Relaxed structures: amorphous SiO2/HfO2 with an oxide layer of 50% Li and 50% Mo

Each slab has the added oxide between SiO2 below and HfO2 above. Learned potentials melted, quenched and relaxed it. DFT then relaxed only its middle, for up to 12 steps.

A slab (Hf24Li4Mo4O110Si24), relaxed in r2SCAN:
166
Lattice="10.5 0 0 0 10.5 0 0 0 29" pbc="T T F"
O 3.506 0.895 5.08
O 6.03 0.002 5.207
O 0.724 1.404 5.23
O 8.492 1.073 5.308
O 3.828 8.836 5.519
Si 4.524 10.298 5.743
Si 2.151 1.126 5.963
Si 9.848 1.529 6.087
O 7.426 4.479 6.136
O 1.508 7.546 6.08
Si 7.138 0.727 6.153
O 4.62 3.964 6.192
O 1.972 4.996 6.289
O 9.909 5.659 6.37
O 9.697 3.078 6.494
Si 2.565 8.672 6.563
O 6.497 2.115 6.723
O 1.912 10.171 6.685
Si 6.124 3.7 6.795
Si 8.919 4.444 6.842
Si 0.924 6.165 6.754
O 2.488 2.455 6.859
Si 3.104 3.962 6.859
O 7.571 10.186 7.336
O 4.598 0.019 7.381
O 9.974 0.565 7.4
O 3.237 8.404 8.038
Si 8.942 10.105 8.219
O 6.092 4.233 8.338
O 3.309 4.565 8.324
O 0.801 6.593 8.323
O 8.658 4.427 8.461
O 9.435 8.549 8.453
Si 4.135 9.627 8.666
Si 7.323 4.227 9.345
Si 10.46 7.589 9.267
O 5.455 8.988 9.432
O 8.721 0.26 9.673
Si 3.02 4.419 9.895
O 3.359 10.381 9.893
O 1.402 4.425 10.116
O 0.924 8.572 10.128
O 7.29 2.836 10.159
O 3.564 2.979 10.426
O 7.196 5.42 10.37
O 9.691 6.699 10.373
O 9.719 3.057 10.9
O 3.69 5.501 10.942
Si 5.927 8.715 10.969
Si 8.507 0.033 11.257
Si 0.554 3.796 11.353
Si 8.208 2.868 11.504
O 6.227 7.265 11.464
O 7.217 9.584 11.455
Si 3.428 10.231 11.525
Si 0.675 8.979 11.682
Si 7.001 5.804 11.937
O 4.701 9.299 11.933
O 9.882 9.925 11.854
Si 3.141 2.616 11.959
Si 9.863 6.467 11.968
O 8.158 1.365 12.1
O 1.527 2.717 12.074
O 2.058 9.643 12.159
O 3.67 1.141 12.267
O 0.099 5.055 12.301
O 7.769 4.075 12.459
Si 4.111 5.277 12.527
O 8.386 6.477 12.616
O 0.335 7.64 12.56
O 5.679 5.387 12.833
O 3.731 3.745 12.95
O 3.193 6.283 13.468
Li 5.941 9.347 13.691
Li 9.035 4.413 13.839
O 10.125 2.753 13.987
O 6.628 7.602 14.482
O 5.245 0.332 14.867
O 0.734 5.361 15.051
Mo 2.284 6.13 15.132
O 10.335 0.256 15.268
O 8.339 5.406 15.389
Mo 10.385 1.974 15.494
O 2.712 10.089 15.583
Mo 7.485 6.875 15.785
Li 0.946 9.337 15.793
O 3.256 5.078 16.005
O 1.967 7.575 16.213
Mo 4.306 10.272 16.193
O 1.479 2.513 16.253
O 8.781 7.983 16.348
O 8.965 2.58 16.434
O 5.15 8.687 16.454
Li 10.115 5.216 16.592
O 6.592 6.528 17.357
O 4.269 1.064 17.583
O 0.127 6.636 18.102
O 7.092 1.306 18.196
O 0.037 1.441 18.237
O 7.035 3.833 18.243
O 0.041 4.004 18.154
O 3.593 6.602 18.221
O 0.224 9.195 18.161
O 3.493 9.155 18.224
Hf 1.687 2.729 18.284
O 3.617 3.609 18.324
Hf 1.881 7.762 18.442
Hf 5.247 7.871 18.392
Hf 9.047 8.015 18.416
O 7.153 8.906 18.413
Hf 8.772 2.523 18.494
Hf 5.43 2.539 18.556
O 2.059 1.17 19.594
O 8.669 6.391 19.615
Hf 0.177 0.036 19.704
Hf 3.593 5.177 19.682
Hf 7.067 5.165 19.738
Hf 0.07 5.277 19.707
Hf 7.124 10.444 19.725
O 5.454 6.341 19.81
Hf 3.634 10.444 19.755
O 1.835 6.37 19.95
O 5.313 1.138 20.004
O 8.842 1.088 19.991
O 1.76 3.877 20.11
O 5.292 9.077 20.145
O 5.349 3.83 20.204
O 8.861 3.863 20.168
O 1.861 9.122 20.184
O 9.002 9.117 20.161
O 0.11 4.998 21.832
O 3.595 4.999 21.832
O 7.099 4.998 21.828
O 0.108 10.25 21.836
O 3.603 10.247 21.84
O 7.107 10.248 21.841
O 0.109 2.472 22.034
O 3.606 2.471 22.032
O 7.111 2.473 22.029
O 0.103 7.723 22.027
O 3.602 7.723 22.033
O 7.104 7.722 22.024
Hf 1.857 3.589 22.32
Hf 5.356 3.588 22.314
Hf 8.86 3.587 22.317
Hf 1.853 8.84 22.32
Hf 5.354 8.84 22.324
Hf 8.855 8.84 22.32
Hf 0.109 1.001 23.424
Hf 3.608 1.002 23.423
Hf 7.109 1.005 23.423
Hf 0.103 6.254 23.417
Hf 3.6 6.25 23.417
Hf 7.102 6.252 23.413
O 5.36 2.152 23.843
O 1.853 4.96 23.794
O 5.35 4.959 23.783
O 8.853 4.962 23.784
O 1.849 7.402 23.847
O 5.354 7.399 23.845
O 8.85 7.402 23.844
O 1.855 10.209 23.795
O 5.357 10.21 23.797
O 8.862 10.209 23.793
O 1.859 2.152 23.85
O 8.858 2.152 23.85

A slab (Hf24Li4Mo4O110Si24), relaxed in r2SCAN:
166
Lattice="10.5 0 0 0 10.5 0 0 0 29" pbc="T T F"
O 3.889 1.062 5.337
O 4.682 3.587 5.253
O 5.248 6.187 5.33
O 7.399 4.626 5.365
O 4.439 8.883 5.427
O 2.062 2.992 5.689
Si 5.783 4.693 5.748
O 0.279 1.008 5.769
O 9.86 3.636 5.941
Si 3.622 2.554 5.976
O 8.658 9.953 6.026
O 9.553 6.292 6.099
Si 5.192 7.603 6.125
Si 4.602 10.347 6.134
O 6.201 0.14 6.302
Si 0.587 2.57 6.261
Si 8.778 4.847 6.265
O 6.732 8.081 6.402
O 0.325 8.695 6.536
Si 10.162 10.208 6.567
Si 7.301 9.563 6.804
Si 10.303 7.266 7.19
O 5.727 4.439 7.34
O 4.367 7.405 7.495
O 3.867 2.398 7.595
O 4.069 10.345 7.679
O 8.222 4.952 7.812
O 1.017 6.368 7.806
O 0.714 2.523 7.877
O 10.142 0.188 8.121
O 9.318 7.638 8.434
O 7.586 9.566 8.407
Si 6.739 4.906 8.498
Si 4.22 1.172 8.621
Si 10.347 1.604 8.888
O 3.272 5.638 8.996
Si 4.479 6.776 8.968
O 5.993 6.214 9.117
O 9.004 2.389 9.22
Si 1.679 5.905 9.232
O 5.678 1.374 9.309
Si 8.5 8.668 9.408
O 3.209 1.246 9.82
O 6.913 3.923 9.757
O 0.946 4.714 10.099
O 1.502 7.227 10.133
O 0.7 1.251 10.2
O 4.085 7.745 10.241
Si 8.181 3.144 10.388
O 9.477 9.531 10.39
O 7.429 8.053 10.498
Si 2.092 0.625 10.74
O 2.236 9.546 10.783
Si 6.067 1.278 10.89
Si 2.63 8.001 10.981
O 7.515 1.93 11.236
O 9.114 4.191 11.184
O 6.015 10.219 11.252
Si 0.184 4.497 11.544
Si 6.836 8.922 11.749
O 5.013 2.085 11.831
O 3.489 4.573 11.851
Si 9.605 9.612 12.019
O 2.244 1.162 12.247
O 0.594 3.169 12.416
O 10.159 0.542 12.543
O 0.366 5.775 12.526
O 2.416 7.515 12.526
O 10.496 8.398 12.538
O 8.11 9.435 12.622
O 5.844 8.121 12.747
Mo 4.573 3.642 12.757
Si 0.849 1.617 12.928
O 5.983 4.595 13.034
Si 0.908 7.206 13.162
O 3.839 3.291 14.369
Li 0.237 3.453 14.432
O 0.943 1.645 14.497
O 8.904 3.667 14.546
Li 6.914 5.401 14.473
Mo 5.592 8.507 14.593
O 0.747 7.284 14.761
O 3.948 8.671 14.983
O 6.354 9.959 15.02
Li 9.962 0.671 15.208
O 1.485 4.488 15.188
O 6.481 7.105 15.371
Li 1.964 0.711 15.791
O 3.932 5.557 15.908
Mo 2.95 4.103 15.964
Mo 8.425 3.386 16.191
O 7.202 4.788 16.244
O 7.255 2.003 16.318
O 0.281 9.902 16.384
O 9.84 2.081 16.561
Hf 0.248 7.97 16.628
O 3.143 2.372 16.739
O 8.848 7.361 17.014
Hf 6.985 6.603 17.321
O 2.127 7.785 17.542
O 9.226 4.399 17.573
O 5.263 7.767 17.62
O 2.395 4.79 17.719
O 8.719 10.132 17.916
O 5.341 10.363 17.906
O 1.995 0.244 18.099
Hf 7.112 0.92 18.08
Hf 10.424 0.89 18.092
O 5.423 5.322 18.079
Hf 3.686 6.516 18.066
Hf 3.834 1.219 18.379
O 5.708 2.308 18.568
O 0.113 8.069 18.898
O 8.544 1.99 18.994
O 0.519 2.607 19.066
O 7.203 7.696 19.231
Hf 1.915 9.052 19.33
Hf 5.418 8.921 19.382
Hf 9.121 3.826 19.471
Hf 1.875 3.959 19.509
Hf 5.338 3.997 19.513
Hf 8.849 8.85 19.456
O 3.488 2.708 19.614
O 3.626 7.863 19.607
O 7.264 4.676 19.9
O 3.63 5.24 19.932
O 7.08 10.245 19.925
O 0.108 10.325 19.931
O 3.74 10.347 19.942
O 0.203 5.058 19.993
O 1.921 3.866 21.595
O 5.42 3.865 21.594
O 8.915 3.867 21.597
O 1.93 9.116 21.591
O 5.432 9.115 21.595
O 8.926 9.118 21.591
O 1.923 1.145 21.785
O 5.424 1.144 21.791
O 8.923 1.148 21.788
O 1.924 6.394 21.789
O 5.426 6.395 21.791
O 8.925 6.395 21.79
Hf 0.173 0.033 22.07
Hf 3.674 0.031 22.075
Hf 7.174 0.031 22.078
Hf 0.173 5.281 22.077
Hf 3.674 5.282 22.075
Hf 7.173 5.28 22.079
Hf 1.921 2.617 23.178
Hf 5.42 2.619 23.18
Hf 8.92 2.617 23.181
Hf 1.927 7.869 23.177
Hf 5.429 7.868 23.181
Hf 8.927 7.868 23.178
O 0.176 9.164 23.544
O 0.173 1.47 23.602
O 3.668 1.473 23.6
O 7.172 1.47 23.605
O 0.166 3.913 23.551
O 3.669 3.916 23.552
O 7.164 3.913 23.555
O 0.178 6.722 23.605
O 3.676 6.725 23.6
O 7.178 6.721 23.606
O 3.679 9.167 23.552
O 7.18 9.164 23.554

A slab (Hf24Li4Mo4O110Si24), relaxed in r2SCAN:
166
Lattice="10.5 0 0 0 10.5 0 0 0 29" pbc="T T F"
O 6.337 0.711 5.245
O 6.951 3.549 5.175
O 4.456 2.57 5.546
O 8.089 6.135 5.501
O 9.718 8.455 5.558
Si 6.037 2.273 5.686
O 7.079 8.586 5.727
O 1.895 8.942 5.709
O 0.237 0.528 5.852
Si 7.242 4.876 6.147
Si 8.378 7.651 6.093
O 2.039 2.406 6.182
O 3.613 6.975 6.237
Si 0.393 9.435 6.151
O 4.548 9.423 6.216
Si 6.135 9.835 6.166
O 5.799 5.492 6.541
Si 3.227 8.515 6.564
O 9.952 2.892 6.673
Si 0.662 1.818 6.758
Si 3.451 2.865 6.801
O 3.433 4.455 7.083
Si 4.321 5.8 7.107
O 6.229 2.314 7.284
O 8.01 4.345 7.492
O 8.595 7.397 7.68
O 6.647 10.227 7.664
O 0.296 9.447 7.764
Si 8.977 3.139 7.956
O 2.76 8.645 8.138
O 3.767 2.085 8.219
Si 6.831 1.205 8.285
O 0.946 1.65 8.369
O 8.358 1.677 8.387
O 4.397 6.359 8.603
Si 1.286 8.733 8.825
O 0.512 7.299 9.002
Si 9.372 7.264 9.105
O 9.842 3.538 9.256
O 5.963 1.463 9.63
Si 4.64 2.435 9.568
O 5.057 3.999 9.635
Si 0.348 2.356 9.668
Si 4.715 5.564 10.02
O 9.073 5.944 10.018
O 8.953 8.585 9.963
O 1.296 9.579 10.228
O 1.635 2.947 10.39
O 10.15 1.224 10.562
O 5.957 6.27 10.793
O 3.385 5.501 10.942
O 3.914 1.983 10.969
Si 0.499 0.05 11.28
O 0.813 5.309 11.402
Si 9.748 5.716 11.519
Si 2.447 2.29 11.614
Si 8.911 8.539 11.595
O 7.328 8.443 11.943
Si 2.272 5.101 12.043
O 1.657 0.929 12.124
Si 6.25 7.194 12.139
O 9.66 7.224 12.132
O 9.868 9.761 12.133
Li 5.252 1.206 12.381
O 4.801 7.857 12.372
O 2.533 3.561 12.616
O 9.024 4.781 12.599
O 4.156 10.446 12.922
O 6.84 6.308 13.343
O 2.432 6.014 13.361
Si 4.217 8.959 13.404
O 2.597 8.621 13.692
O 5.435 2.322 13.88
Li 2.475 0.263 13.958
Si 1.927 7.28 14.279
Hf 8.256 5.405 14.379
O 0.341 7.285 14.467
O 4.819 4.823 14.66
O 0.448 1.828 14.755
O 5.034 8.699 14.794
Li 3.091 5.178 15.03
Mo 5.537 3.384 15.229
O 10.148 4.599 15.296
O 7.335 3.944 15.411
O 3.382 0.152 15.723
O 8.868 0.405 15.818
O 2.171 3.746 15.785
O 2.429 6.82 15.759
O 6.256 0.439 15.862
Mo 0.504 3.031 15.937
O 8.573 6.774 15.872
Hf 0.093 6.504 16.31
Mo 4.835 9.917 16.256
O 4.546 2.895 16.655
Mo 7.954 0.385 17.21
O 9.585 2.783 17.183
O 4.564 8.334 17.344
O 0.743 8.029 17.372
O 7.412 9.165 17.474
O 1.43 2.23 17.579
O 1.343 5.37 17.698
O 3.925 5.468 17.709
O 7.082 2.006 17.771
O 6.694 5.398 17.778
Hf 2.892 3.748 17.865
Hf 2.806 7.215 17.877
O 4.982 0.159 18.009
O 9.272 5.657 18.023
Hf 7.819 7.192 17.993
Hf 7.982 3.837 18.183
O 9.316 0.399 18.521
O 2.589 9.047 18.773
O 9.21 8.077 19.11
Hf 0.166 1.974 19.195
Hf 0.553 8.951 19.224
O 4.261 3.473 19.284
Hf 5.286 5.469 19.311
Hf 5.404 1.69 19.41
Hf 0.219 5.299 19.422
Hf 4.48 9.217 19.486
O 9.426 3.626 19.605
O 4.058 7.095 19.6
O 1.512 3.715 19.7
O 6.719 7.121 19.693
Li 8.094 9.454 19.731
O 1.087 0.33 19.828
O 6.736 3.73 19.785
O 1.301 7.073 19.785
O 6.783 0.241 19.888
O 4.005 0.469 20.17
O 0.257 1.989 21.456
O 5.506 1.99 21.462
O 0.257 5.49 21.457
O 5.506 5.489 21.463
O 0.258 8.989 21.458
O 5.507 8.989 21.462
O 2.784 1.984 21.658
O 8.032 1.985 21.658
O 2.784 5.485 21.656
O 8.033 5.485 21.657
O 2.786 8.985 21.654
O 8.035 8.984 21.658
Hf 1.673 0.234 21.941
Hf 6.922 0.233 21.947
Hf 1.672 3.735 21.941
Hf 6.921 3.735 21.946
Hf 1.672 7.234 21.94
Hf 6.921 7.234 21.946
Hf 4.257 1.983 23.047
Hf 9.51 1.984 23.042
Hf 4.256 5.484 23.046
Hf 9.509 5.484 23.043
Hf 4.257 8.983 23.045
Hf 9.51 8.983 23.044
O 0.304 0.238 23.414
O 5.553 0.236 23.419
O 0.304 3.736 23.413
O 5.553 3.736 23.42
O 0.305 7.237 23.415
O 5.553 7.237 23.42
O 3.112 0.234 23.469
O 8.364 0.234 23.47
O 3.112 3.735 23.468
O 8.364 3.735 23.468
O 3.111 7.234 23.468
O 8.364 7.234 23.471

A slab (Hf24Li4Mo4O110Si24), relaxed in r2SCAN:
166
Lattice="10.5 0 0 0 10.5 0 0 0 29" pbc="T T F"
O 7.549 8.555 5.132
O 9.002 6.321 5.313
O 10.416 8.448 5.268
O 5.518 10.246 5.476
O 6.22 2.295 5.663
Si 8.935 7.883 5.673
O 3.552 1.296 5.773
O 8.865 1.651 5.856
O 2.024 6.709 5.925
O 2.268 9.375 5.885
O 0.997 1.225 6.001
O 8.237 4.099 6.123
O 0.493 4.634 6.071
Si 5.123 1.172 6.153
Si 1.264 8.144 6.172
Si 6.49 9.203 6.21
Si 9.44 5.14 6.341
Si 2.34 0.419 6.407
Si 7.66 2.62 6.375
Si 10.136 1.412 6.826
Si 1.809 5.321 6.792
O 3.163 4.462 7.094
O 5.609 8.139 7.066
O 8.773 8.165 7.281
O 7.305 10.165 7.259
O 9.89 0.076 7.705
O 0.75 8.021 7.721
O 5.156 1.197 7.791
O 9.471 5.821 7.819
O 10.246 2.674 7.855
O 2.434 0.303 8.017
O 7.465 2.416 7.979
Si 8.641 9.618 7.983
O 1.423 5.681 8.345
O 5.323 3.706 8.491
Si 4.047 4.688 8.486
O 4.529 6.225 8.497
Si 0.167 6.698 8.517
Si 5.025 7.752 8.542
Si 6.013 2.256 8.688
O 3.753 8.69 8.958
Si 3.303 10.181 9.174
Si 10.368 2.773 9.477
O 8.395 9.449 9.546
O 6.162 7.997 9.617
O 1.459 2.668 9.758
O 3.364 4.386 9.893
O 10.307 7.152 10.006
O 6.167 1.678 10.141
O 9.856 4.185 10.095
O 9.591 1.615 10.301
O 3.531 0.309 10.55
Si 7.295 8.73 10.503
Si 2.35 3.555 10.811
O 8.043 7.613 11.352
O 6.593 9.874 11.37
Si 9.623 7.261 11.507
Si 6.47 0.976 11.587
O 1.422 4.581 11.634
Si 10.307 4.442 11.676
O 2.977 2.469 11.786
Si 9.375 1.656 11.946
Si 3.607 1.049 12.103
O 7.783 1.586 12.233
O 9.664 5.804 12.193
O 10.342 8.384 12.362
O 5.162 1.217 12.458
O 9.879 3.107 12.468
O 10.157 0.44 12.585
O 4.655 4.286 12.777
O 2.852 0.103 13.087
Si 10.166 9.574 13.51
Mo 4.15 4.197 14.411
O 1.046 9.55 14.351
O 2.591 3.45 14.519
O 8.951 9.455 14.495
Mo 2.686 10.221 15.044
O 4.139 5.936 15.06
Li 7.608 8.366 15.14
O 4.339 0.455 15.188
O 0.53 5.218 15.185
O 5.235 3.151 15.35
O 9.99 2.303 15.381
O 8.656 6.776 15.458
O 7.928 4.25 15.626
O 7.288 1.414 15.874
Li 1.166 3.273 15.886
O 3.096 8.701 15.893
Mo 8.498 2.706 16.148
O 1.904 0.771 16.175
Mo 10.163 6.318 16.181
O 6.162 8.119 16.418
Li 9.711 9.783 16.357
Hf 4.465 7.185 16.535
O 0.562 7.874 16.508
Hf 5.359 1.484 16.683
Li 7.102 5.559 16.984
O 3.681 2.018 17.682
O 5.366 5.926 17.773
O 8.424 9.823 17.808
O 8.775 2.942 17.932
O 10.201 5.645 17.853
O 5.659 10.374 17.948
O 0.992 2.853 17.962
O 6 2.917 18.052
O 0.458 10.124 18.073
O 7.911 6.717 18.226
O 3.192 7.153 18.215
Hf 1.556 8.358 18.227
Hf 7.068 8.504 18.319
Hf 1.883 1.141 18.399
O 2.939 9.737 18.621
Hf 4.286 2.989 19.49
Hf 10.258 3.202 19.496
O 3.26 4.642 19.5
Hf 4.478 6.137 19.527
Hf 9.463 10.173 19.543
Hf 7.286 2.954 19.567
Hf 9.329 6.397 19.647
Hf 4.575 10.27 19.621
O 5.504 8.325 19.836
O 8.531 1.428 19.876
O 8.512 4.521 19.868
O 0.525 8.009 19.852
O 0.563 1.294 20.045
O 3.199 1.353 20.012
O 8.414 8.437 19.973
O 5.8 1.451 20.145
O 5.8 4.539 20.11
O 0.504 4.894 20.145
O 4.578 3.023 21.721
O 9.831 3.026 21.711
O 4.58 6.519 21.72
O 9.831 6.518 21.71
O 4.583 10.019 21.719
O 9.834 10.018 21.71
O 1.858 3.014 21.912
O 7.105 3.018 21.916
O 1.858 6.514 21.915
O 7.107 6.517 21.916
O 1.861 10.015 21.909
O 7.108 10.017 21.911
Hf 0.748 1.264 22.195
Hf 5.995 1.267 22.204
Hf 0.745 4.765 22.198
Hf 5.993 4.768 22.206
Hf 0.748 8.263 22.195
Hf 5.996 8.268 22.204
Hf 3.329 3.013 23.305
Hf 8.583 3.017 23.298
Hf 3.33 6.513 23.305
Hf 8.584 6.515 23.299
Hf 3.331 10.013 23.302
Hf 8.584 10.016 23.296
O 2.184 1.262 23.726
O 4.626 1.267 23.676
O 7.439 1.266 23.726
O 9.878 1.269 23.664
O 2.183 4.762 23.727
O 4.624 4.768 23.679
O 7.436 4.767 23.729
O 9.877 4.77 23.672
O 2.184 8.265 23.726
O 4.626 8.266 23.675
O 7.438 8.268 23.727
O 9.878 8.266 23.667

A slab (Hf24Li4Mo4O110Si24), relaxed in r2SCAN:
166
Lattice="10.5 0 0 0 10.5 0 0 0 29" pbc="T T F"
O 5.884 4.93 5.188
O 6.747 2.186 5.274
O 7.482 9.965 5.341
O 4.007 6.961 5.473
O 6.456 7.503 5.486
O 4.28 2.982 5.637
O 2.08 8.963 5.681
O 2.395 1.121 5.756
Si 5.82 3.424 5.844
O 1.711 3.65 5.84
O 1.597 6.34 5.81
Si 5.43 6.338 5.916
Si 7.099 0.85 6.141
Si 2.645 7.499 6.162
O 8.898 7.745 6.199
Si 7.484 8.54 6.152
Si 2.865 2.581 6.277
O 9.919 5.189 6.26
Si 1.023 4.974 6.452
Si 1.762 10.338 6.511
O 0.201 0.15 6.841
O 5.765 0.5 7.041
Si 9.241 6.435 7.089
O 8.332 1.097 7.161
O 6.34 3.605 7.385
O 5.428 6.012 7.531
O 7.07 8.876 7.7
O 7.943 5.783 7.781
O 2.886 7.628 7.767
O 3.097 2.569 7.877
Si 9.657 0.679 7.971
O 2.472 10.2 7.955
O 1.308 4.886 8.054
Si 6.574 5.019 8.168
O 10.321 6.966 8.21
Si 6.027 9.979 8.291
Si 3.154 8.936 8.689
O 10.076 2.051 8.765
O 4.735 9.194 8.819
O 9.446 9.929 8.944
Si 0.364 5.676 9.132
Li 6.041 7.489 9.4
O 6.753 0.238 9.464
Si 3.334 2.791 9.518
O 9.624 4.726 9.64
O 6.443 4.935 9.724
O 1.818 2.694 10.069
O 2.486 8.601 10.115
O 4.335 1.746 10.182
Si 0.41 2.044 10.227
O 3.697 4.311 10.163
O 7.815 2.522 10.354
O 1.195 6.291 10.359
Si 9.857 9.938 10.511
O 0.541 0.51 10.723
Si 7.347 1.007 10.743
Si 8.858 3.762 10.755
O 10.369 8.479 10.877
Si 1.342 7.794 10.951
O 6.743 7.136 11.075
Si 6.679 5.558 11.238
O 8.53 10.471 11.269
O 10.088 2.897 11.351
O 8.042 4.771 11.725
Si 3.913 4.425 11.793
O 6.339 0.866 11.948
O 5.415 4.993 12.081
Li 7.318 8.612 12.107
O 3.487 0.027 12.332
Mo 4.532 1.342 12.388
O 3.639 2.971 12.414
O 1.69 7.758 12.488
O 2.957 5.275 12.774
O 8.683 8.58 13.395
O 0.887 4.116 13.933
O 5.005 1.48 14.048
Si 1.782 7.874 14.075
Si 2.279 4.949 14.241
O 3.17 8.645 14.33
O 0.03 1.46 14.538
O 1.757 6.416 14.723
O 0.58 8.737 14.746
O 6.003 8.766 14.756
Mo 9.235 8.682 15.012
Mo 10.416 3.038 15.114
O 3.226 4.271 15.379
O 8.746 3.437 15.636
Mo 4.526 8.714 15.574
O 8.614 7.17 15.697
O 8.514 10.162 15.672
Li 5.65 1.246 15.838
Li 4.831 5.154 15.923
O 4.234 6.932 16.042
O 4.154 10.46 16.059
O 0.94 3.344 16.48
O 7.035 1.478 17.419
Hf 2.843 3.48 17.442
O 9.819 8.708 17.44
O 7.172 5.285 17.528
O 1.937 1.496 17.605
O 9.575 1.718 17.599
O 9.662 5.221 17.597
O 1.937 5.408 17.619
O 4.598 8.703 17.59
O 2.15 8.699 17.669
O 7.284 8.685 17.686
Hf 8.525 3.529 17.785
Hf 8.57 6.98 17.834
Hf 8.54 10.431 17.809
O 4.361 2.098 17.945
O 4.4 4.844 17.917
Hf 3.283 0.019 17.988
Hf 3.286 6.907 17.985
Hf 5.947 1.598 19.073
Hf 0.548 1.698 19.079
Hf 0.575 5.231 19.105
Hf 5.964 5.305 19.097
Hf 0.65 8.714 19.067
Hf 5.936 8.704 19.138
O 9.887 3.47 19.346
O 9.979 7.008 19.33
O 9.977 10.424 19.303
O 7.017 3.434 19.417
O 1.983 3.467 19.404
O 4.759 6.969 19.367
O 4.755 10.439 19.37
O 7.277 6.928 19.557
O 1.99 6.962 19.618
O 1.979 10.443 19.613
O 7.282 10.474 19.553
O 0.841 1.714 21.229
O 6.092 1.711 21.231
O 0.837 5.201 21.239
O 6.088 5.2 21.233
O 0.839 8.7 21.229
O 6.09 8.701 21.227
O 3.366 1.704 21.42
O 8.616 1.707 21.427
O 3.362 5.2 21.433
O 8.613 5.204 21.436
O 3.362 8.697 21.418
O 8.613 8.705 21.424
Hf 2.246 3.451 21.719
Hf 7.497 3.455 21.721
Hf 2.245 6.948 21.718
Hf 7.498 6.953 21.716
Hf 2.25 10.451 21.706
Hf 7.5 10.455 21.715
Hf 4.832 1.7 22.811
Hf 10.085 1.705 22.814
Hf 4.833 5.199 22.816
Hf 10.081 5.203 22.823
Hf 4.83 8.698 22.806
Hf 10.082 8.704 22.811
O 3.682 3.446 23.245
O 0.873 3.45 23.193
O 6.121 3.453 23.19
O 8.934 3.453 23.25
O 0.872 6.955 23.19
O 3.683 6.954 23.242
O 6.121 6.952 23.183
O 8.932 6.959 23.244
O 3.683 10.449 23.232
O 0.873 10.455 23.174
O 6.121 10.452 23.178
O 8.934 10.454 23.242
